Relaxed structures: MgTi2C

Films of MgTi2C were cut with (10-10) or (11-20) faces. Each has the bulk's composition, and bare surfaces. Indices refer to the conventional cell of the ordered crystal (P63/mmc). The in-plane lattice was held at the bulk's, and all atoms relaxed.

The (10-10) surface of MgTi2C (P63/mmc), 13.3 Å film, relaxed in r2SCAN:
40
Lattice="3.0917 0 0 0 14.934 0 0 0 25.4201" pbc="T T F"
Mg 0 3.733 6.576
Ti 0 8.735 6.739
Ti 0 13.666 6.739
C 1.546 7.535 7.261
C 1.546 14.866 7.261
Ti 0 1.045 8.211
Ti 0 6.422 8.211
Mg 0 11.2 8.339
Mg 1.546 3.733 9.142
Ti 1.546 8.636 9.156
Ti 1.546 13.765 9.156
C 0 7.472 10.043
C 0 14.929 10.043
Ti 1.546 1.117 10.888
Ti 1.546 6.35 10.888
Mg 1.546 11.2 11.015
Mg 0 3.733 11.78
Ti 0 8.586 11.816
Ti 0 13.815 11.816
C 1.546 0 12.71
C 1.546 7.467 12.71
Ti 0 1.119 13.604
Ti 0 6.348 13.604
Mg 0 11.2 13.64
Mg 1.546 3.733 14.405
Ti 1.546 8.584 14.532
Ti 1.546 13.817 14.532
C 0 0.005 15.377
C 0 7.462 15.377
Ti 1.546 1.169 16.265
Ti 1.546 6.298 16.265
Mg 1.546 11.2 16.278
Mg 0 3.733 17.081
Ti 0 8.512 17.209
Ti 0 13.889 17.209
C 1.546 0.068 18.159
C 1.546 7.399 18.159
Ti 0 1.268 18.681
Ti 0 6.199 18.681
Mg 0 11.2 18.844

The (10-10) surface of MgTi2C (P63/mmc), 13.3 Å film, relaxed in PBEsol:
40
Lattice="3.0732 0 0 0 14.8128 0 0 0 25.4201" pbc="T T F"
Mg 0 3.703 6.601
Ti 0 8.626 6.769
Ti 0 13.593 6.769
C 1.537 7.431 7.301
C 1.537 14.789 7.301
Ti 0 1.057 8.262
Ti 0 6.35 8.262
Mg 0 11.11 8.322
Mg 1.537 3.703 9.174
Ti 1.537 8.558 9.163
Ti 1.537 13.661 9.163
C 0 7.416 10.061
C 0 14.803 10.061
Ti 1.537 1.105 10.905
Ti 1.537 6.301 10.905
Mg 1.537 11.11 10.998
Mg 0 3.703 11.804
Ti 0 8.518 11.823
Ti 0 13.701 11.823
C 1.537 0 12.71
C 1.537 7.406 12.71
Ti 0 1.112 13.598
Ti 0 6.295 13.598
Mg 0 11.11 13.616
Mg 1.537 3.703 14.422
Ti 1.537 8.512 14.515
Ti 1.537 13.708 14.515
C 0 0.01 15.359
C 0 7.396 15.359
Mg 1.537 11.11 16.247
Ti 1.537 1.151 16.258
Ti 1.537 6.255 16.258
Mg 0 3.703 17.098
Ti 0 8.463 17.158
Ti 0 13.756 17.158
C 1.537 0.024 18.119
C 1.537 7.382 18.119
Ti 0 1.22 18.651
Ti 0 6.186 18.651
Mg 0 11.11 18.819

The (11-20) surface of MgTi2C (P63/mmc), 7.7 Å film, relaxed in r2SCAN:
40
Lattice="14.934 0 0 0 5.355 0 0 0 19.1464" pbc="T T F"
Mg 11.2 0.832 6.532
Mg 3.733 4.523 6.532
Ti 1.123 1.058 6.584
Ti 6.344 1.058 6.584
C 0 2.678 6.581
C 7.467 2.678 6.581
Ti 8.59 4.297 6.584
Ti 13.811 4.297 6.584
C 0 0 7.936
C 7.467 0 7.936
Mg 3.733 1.802 8.011
Mg 11.2 3.553 8.011
Ti 8.616 1.798 8.08
Ti 13.785 1.798 8.08
Ti 1.149 3.557 8.08
Ti 6.318 3.557 8.08
Ti 1.118 0.875 9.573
Ti 6.349 0.875 9.573
Mg 11.2 0.874 9.573
C 0 2.678 9.573
C 7.467 2.678 9.573
Mg 3.733 4.481 9.573
Ti 8.585 4.48 9.573
Ti 13.816 4.48 9.573
Mg 3.733 1.802 11.135
Ti 8.616 1.798 11.066
Ti 13.785 1.798 11.066
Ti 1.149 3.557 11.066
Ti 6.318 3.557 11.066
Mg 11.2 3.553 11.135
C 0 0 11.21
C 7.467 0 11.21
Mg 11.2 0.832 12.614
Ti 1.123 1.058 12.562
Ti 6.344 1.058 12.562
C 0 2.678 12.566
C 7.467 2.678 12.566
Ti 8.59 4.297 12.562
Ti 13.811 4.297 12.562
Mg 3.733 4.523 12.614

The (11-20) surface of MgTi2C (P63/mmc), 7.7 Å film, relaxed in PBEsol:
40
Lattice="14.8128 0 0 0 5.323 0 0 0 19.1464" pbc="T T F"
Mg 11.11 0.867 6.509
Mg 3.703 4.456 6.509
Ti 1.104 1.031 6.606
Ti 6.302 1.031 6.606
C 0 2.662 6.591
C 7.406 2.662 6.591
Ti 8.511 4.292 6.606
Ti 13.709 4.292 6.606
C 0 0 7.974
C 7.406 0 7.974
Mg 3.703 1.766 8.012
Mg 11.11 3.557 8.012
Ti 8.546 1.787 8.081
Ti 13.673 1.787 8.081
Ti 1.14 3.536 8.081
Ti 6.267 3.536 8.081
Ti 1.109 0.871 9.573
Ti 6.298 0.871 9.573
Mg 11.11 0.879 9.573
C 0 2.662 9.573
C 7.406 2.662 9.573
Mg 3.703 4.444 9.573
Ti 8.515 4.452 9.573
Ti 13.704 4.452 9.573
Mg 3.703 1.766 11.134
Ti 8.546 1.787 11.066
Ti 13.673 1.787 11.066
Ti 1.14 3.536 11.066
Ti 6.267 3.536 11.066
Mg 11.11 3.557 11.134
C 0 0 11.173
C 7.406 0 11.173
Ti 1.104 1.031 12.54
Ti 6.302 1.031 12.54
Ti 8.511 4.292 12.54
Ti 13.709 4.292 12.54
Mg 11.11 0.867 12.637
C 0 2.662 12.555
C 7.406 2.662 12.555
Mg 3.703 4.456 12.637
